Relaxed structures: AgIn2 with Au on 2 of 8 Ag sites and Al on 6 of 16 In sites

The cell and atoms relaxed within their starting symmetry. The learned potential PET-MAD chose the sites of any additives.

The crystal (Ag6Al6Au2In10), relaxed in r2SCAN:
24
Lattice="8.8519 -0.0626 -0.085 -3.6004 7.7944 0.1459 -3.5858 -3.1991 7.195" pbc="T T T"
In -0.924 5.168 0.197
Ag 1.815 4.546 0.907
Ag -0.989 0.735 1.01
In 5.182 -0.332 1.321
In 1.824 -0.056 1.697
In 3.607 2.491 1.716
In -2.482 4.106 2.829
In 0.228 2.444 2.873
Au 0.058 5.478 3.03
In -4.553 6.358 3.164
Ag -2.243 1.077 3.691
Al 2.308 4.384 3.697
Al 4.138 -0.024 4.165
Ag 1.622 -0.991 4.413
Ag -4.356 2.761 4.551
Al 2.024 1.73 4.958
Al -0.027 4.964 5.574
Al -1.894 2.878 5.767
Ag -0.245 0.532 5.85
In -0.12 -2.534 6.083
In -2.862 -0.717 6.277
Au 2.469 4.022 6.256
In 2.537 -0.491 7.097
Al 0.435 2.727 7.227
